Relaxed structures: F-43m ZnTe(110) on Cmc21 Mg2PN3(100)

4 cells of ZnTe(110) on 4 of Mg2PN3(100), with [1-1-2] along [01-1]; the film is strained by +2.7% and −1.8% in the plane and +0.1% along its normal. The learned potential PET-MAD placed the film on the substrate, for up to three pairs of terminations. DFT then relaxed up to 6 Å on each side of the interface, with the rest of the substrate held and the rest of the film rigid, and the same atoms of each slab alone.

The interface (64 Mg, 96 N, 32 P, 36 Te and 36 Zn atoms), relaxed in r2SCAN+rVV10:
264
Lattice="4.6866 5.6369 0 -9.3732 11.2738 0 0 0 51.2" pbc="T T F"
Mg 0.037 3.744 6.724
Mg -2.306 7.534 6.723
Mg 2.381 7.534 6.723
Mg -4.649 9.381 6.724
Mg 0.037 9.381 6.724
Mg -6.992 13.171 6.723
Mg -2.306 13.171 6.723
Mg -4.649 15.018 6.724
N -0.215 1.73 6.827
N -2.558 3.909 6.828
N 2.129 3.909 6.828
N -4.902 7.367 6.827
N -0.215 7.367 6.827
N -7.244 9.546 6.828
N -2.558 9.546 6.828
N -4.902 13.004 6.827
P 0.104 0.933 8.193
P -2.24 4.706 8.195
P 2.447 4.706 8.195
N -0.573 5.025 8.218
N 4.113 5.025 8.218
N -2.916 6.251 8.218
N 1.771 6.251 8.218
P -4.583 6.57 8.193
P 0.104 6.57 8.193
P -6.926 10.343 8.195
P -2.24 10.343 8.195
N -5.26 10.662 8.218
N -0.573 10.662 8.218
N -7.603 11.888 8.218
N -2.916 11.888 8.218
P -4.583 12.207 8.193
N -0.231 1.713 9.583
N -2.575 3.925 9.583
N 2.111 3.925 9.583
N -4.918 7.35 9.583
N -0.231 7.35 9.583
N -7.262 9.562 9.583
N -2.575 9.562 9.583
N -4.917 12.987 9.583
Mg -0.009 3.761 9.809
Mg -2.352 7.513 9.811
Mg 2.335 7.513 9.811
Mg -4.696 9.398 9.809
Mg -0.009 9.398 9.809
Mg -7.039 13.15 9.811
Mg -2.352 13.15 9.811
Mg -4.696 15.035 9.809
Mg -0.007 0.936 11.485
Mg -2.35 4.701 11.485
Mg 2.336 4.701 11.485
Mg -4.694 6.573 11.485
Mg -0.007 6.573 11.485
Mg -7.037 10.338 11.485
Mg -2.35 10.338 11.485
Mg -4.694 12.21 11.485
N -0.237 4.527 11.707
N -2.58 6.746 11.707
N 2.107 6.747 11.707
N -4.923 10.164 11.707
N -0.237 10.164 11.707
N -7.266 12.383 11.707
N -2.58 12.383 11.707
N -4.923 15.801 11.707
N -0.58 2.199 13.07
N 1.763 3.438 13.07
P 0.101 3.732 13.07
P -2.243 7.542 13.07
P 2.444 7.542 13.07
N -5.267 7.836 13.07
N -0.58 7.836 13.07
N -2.923 9.075 13.07
N 1.763 9.075 13.07
P -4.586 9.368 13.07
P 0.101 9.368 13.07
P -6.929 13.179 13.07
P -2.243 13.179 13.07
N -5.267 13.472 13.07
N -2.923 14.712 13.07
P -4.586 15.005 13.07
N -0.237 4.527 14.433
N -2.58 6.746 14.433
N 2.107 6.747 14.433
N -4.923 10.164 14.433
N -0.237 10.164 14.433
N -7.266 12.383 14.433
N -2.58 12.383 14.433
N -4.923 15.801 14.433
Mg -0.007 0.936 14.655
Mg -2.35 4.701 14.655
Mg 2.336 4.701 14.655
Mg -4.694 6.573 14.655
Mg -0.007 6.573 14.655
Mg -7.037 10.338 14.655
Mg -2.35 10.338 14.655
Mg -4.694 12.21 14.655
Mg -0.007 3.755 16.334
Mg -2.35 7.519 16.334
Mg 2.336 7.519 16.334
Mg -4.694 9.392 16.334
Mg -0.007 9.392 16.334
Mg -7.037 13.156 16.334
Mg -2.35 13.156 16.334
Mg -4.694 15.029 16.334
N -0.237 1.709 16.557
N -2.58 3.928 16.557
N 2.107 3.928 16.557
N -4.923 7.346 16.557
N -0.237 7.346 16.557
N -7.266 9.565 16.557
N -2.58 9.565 16.557
N -4.923 12.983 16.557
P 0.101 0.913 17.92
P -2.243 4.724 17.92
P 2.444 4.724 17.92
N -0.58 5.017 17.92
N 4.107 5.017 17.92
N -2.923 6.257 17.92
N 1.763 6.257 17.92
P -4.586 6.55 17.92
P 0.101 6.55 17.92
P -6.929 10.361 17.92
P -2.243 10.361 17.92
N -5.267 10.654 17.92
N -0.58 10.654 17.92
N -7.61 11.894 17.92
N -2.923 11.894 17.92
P -4.586 12.187 17.92
N -0.237 1.709 19.283
N -2.58 3.928 19.283
N 2.107 3.928 19.283
N -4.923 7.346 19.283
N -0.237 7.346 19.283
N -7.266 9.565 19.283
N -2.58 9.565 19.283
N -4.923 12.983 19.283
Mg -0.014 3.754 19.503
Mg -2.351 7.521 19.505
Mg 2.333 7.522 19.49
Mg -4.696 9.387 19.499
Mg -0.007 9.391 19.499
Mg -7.038 13.151 19.497
Mg -2.362 13.15 19.519
Mg -4.712 15.031 19.537
Mg 0.002 0.926 21.177
Mg -2.352 4.702 21.172
Mg 2.297 4.692 21.207
Mg -4.678 6.581 21.188
Mg -0.012 6.576 21.165
Mg -7.047 10.293 21.22
Mg -2.342 10.346 21.174
Mg -4.745 12.194 21.198
N -0.23 4.531 21.4
N -2.57 6.741 21.405
N 2.094 6.744 21.361
N -4.93 10.135 21.398
N -0.229 10.177 21.381
N -7.235 12.357 21.38
N -2.605 12.404 21.447
N -4.947 15.78 21.558
N -0.604 2.198 22.724
P 2.424 7.534 22.734
N -0.557 7.852 22.741
N 1.771 9.081 22.75
N 1.752 3.397 22.758
P 0.091 3.721 22.767
P -2.213 7.524 22.78
N -5.246 7.83 22.791
N -2.903 9.059 22.758
P -4.563 9.365 22.776
P 0.108 9.401 22.767
P -7.005 13.109 22.806
P -2.217 13.143 22.843
N -5.302 13.388 22.875
N -2.943 14.687 22.897
P -4.614 14.908 22.882
N -0.182 4.529 24.15
N 2.131 6.711 24.093
N -4.863 10.183 24.13
N -0.216 10.202 24.12
N -7.496 12.293 24.09
N -2.483 6.714 24.158
N -2.486 12.331 24.206
Mg -0.185 0.859 24.259
Mg -2.303 4.676 24.303
Mg -0.023 6.589 24.272
Mg -2.261 10.308 24.264
Mg -6.886 10.391 24.323
Mg -4.514 12.142 24.331
N -5.032 15.653 24.332
Mg 2.056 4.683 24.367
Mg -4.637 6.584 24.354
Zn -5.056 14.846 26.087
Te -4.216 8.177 27.017
Te -3.057 3.95 27.081
Te -5.438 12.415 27.058
Te 2.692 5.377 27.199
Zn -3.651 10.644 27.638
Zn -1.305 2.179 27.675
Zn -2.473 6.408 27.684
Te -7.755 9.591 29.036
Zn -5.68 8.015 29.235
Zn 0.216 9.307 29.31
Te -1.754 11.075 29.322
Zn -6.8 11.981 29.343
Te 0.599 2.524 29.359
Zn 1.431 5 29.42
Te -0.566 6.797 29.367
Zn -4.32 14.931 31.326
Te -2.952 3.991 31.444
Te -4.16 8.217 31.417
Te -5.283 12.45 31.44
Zn -0.947 2.231 31.479
Te 2.954 5.361 31.498
Zn -2.132 6.504 31.478
Zn -3.286 10.701 31.467
Te 0.565 2.574 33.596
Zn 1.421 5.067 33.597
Te -0.606 6.801 33.596
Zn -5.609 7.885 33.597
Zn 0.249 9.295 33.597
Te -7.636 9.62 33.596
Te -1.778 11.029 33.596
Zn -6.781 12.113 33.597
Te -2.949 3.983 35.75
Te 2.909 5.392 35.75
Te -4.121 8.211 35.75
Te -5.293 12.438 35.75
Zn -0.922 2.248 35.75
Zn -2.094 6.476 35.75
Zn -3.266 10.704 35.75
Zn -4.437 14.931 35.75
Te 0.565 2.574 37.903
Zn 1.421 5.067 37.904
Te -0.606 6.801 37.903
Zn -5.609 7.885 37.904
Zn 0.249 9.295 37.904
Te -7.636 9.62 37.903
Te -1.778 11.029 37.903
Zn -6.781 12.113 37.904
Zn -0.934 2.25 40.028
Zn -2.105 6.478 40.028
Zn -3.277 10.706 40.028
Zn -4.449 14.933 40.028
Te -2.963 3.981 40.069
Te 2.895 5.391 40.069
Te -4.135 8.209 40.069
Te -5.307 12.437 40.069
Te 0.57 2.583 42.177
Te -0.602 6.811 42.177
Te -7.632 9.629 42.177
Te -1.774 11.038 42.177
Zn 1.434 5.077 42.275
Zn -5.596 7.896 42.275
Zn 0.262 9.305 42.275
Zn -6.768 12.124 42.275
Zn -1.379 2.152 43.822
Zn -2.551 6.38 43.822
Zn -3.723 10.607 43.822
Zn -4.894 14.835 43.822
Te -3.11 3.952 44.534
Te 2.749 5.361 44.534
Te -4.281 8.179 44.534
Te -5.453 12.407 44.534

The strained slab of F-43m ZnTe(110) alone (36 Te and 36 Zn atoms), relaxed in r2SCAN+rVV10:
72
Lattice="4.6866 5.6369 0 -9.3732 11.2738 0 0 0 30.72" pbc="T T F"
Te -3.15 3.936 6.576
Te 2.709 5.343 6.576
Te -4.322 8.162 6.575
Te -5.492 12.39 6.575
Zn -1.423 2.135 7.289
Zn -2.594 6.363 7.289
Zn -3.765 10.589 7.288
Zn -4.936 14.817 7.288
Zn 1.394 5.061 8.836
Zn -5.636 7.878 8.836
Zn 0.222 9.288 8.837
Zn -6.808 12.107 8.835
Te 0.529 2.566 8.934
Te -0.643 6.793 8.936
Te -7.672 9.611 8.935
Te -1.815 11.021 8.934
Te -3.005 3.964 11.041
Te 2.855 5.374 11.042
Te -4.177 8.193 11.041
Te -5.348 12.42 11.041
Zn -0.975 2.234 11.082
Zn -2.148 6.46 11.082
Zn -3.319 10.688 11.082
Zn -4.49 14.916 11.083
Te 0.527 2.557 13.207
Zn 1.382 5.05 13.207
Te -0.645 6.784 13.207
Zn -5.648 7.868 13.207
Zn 0.211 9.277 13.207
Te -7.675 9.603 13.207
Te -1.816 11.012 13.207
Zn -6.819 12.096 13.207
Zn -0.961 2.231 15.361
Te -2.988 3.966 15.36
Te 2.87 5.375 15.36
Zn -2.133 6.459 15.361
Te -4.16 8.194 15.36
Zn -3.304 10.687 15.361
Te -5.332 12.421 15.36
Zn -4.476 14.914 15.361
Te 0.527 2.557 17.514
Zn 1.382 5.05 17.514
Te -0.645 6.784 17.514
Zn -5.648 7.868 17.514
Zn 0.211 9.277 17.514
Te -7.675 9.603 17.514
Te -1.816 11.012 17.514
Zn -6.819 12.096 17.514
Zn -0.972 2.233 19.639
Zn -2.144 6.461 19.639
Zn -3.316 10.688 19.639
Zn -4.487 14.916 19.639
Te -3.002 3.964 19.679
Te 2.856 5.374 19.679
Te -4.174 8.192 19.679
Te -5.345 12.42 19.679
Te 0.531 2.566 21.787
Te -0.641 6.793 21.787
Te -7.671 9.612 21.787
Te -1.812 11.021 21.787
Zn 1.395 5.06 21.886
Zn -5.635 7.879 21.886
Zn 0.224 9.288 21.886
Zn -6.806 12.107 21.886
Zn -1.418 2.135 23.432
Zn -2.59 6.363 23.432
Zn -3.761 10.59 23.432
Zn -4.933 14.818 23.432
Te -3.148 3.935 24.145
Te 2.71 5.344 24.145
Te -4.32 8.162 24.145
Te -5.492 12.39 24.145
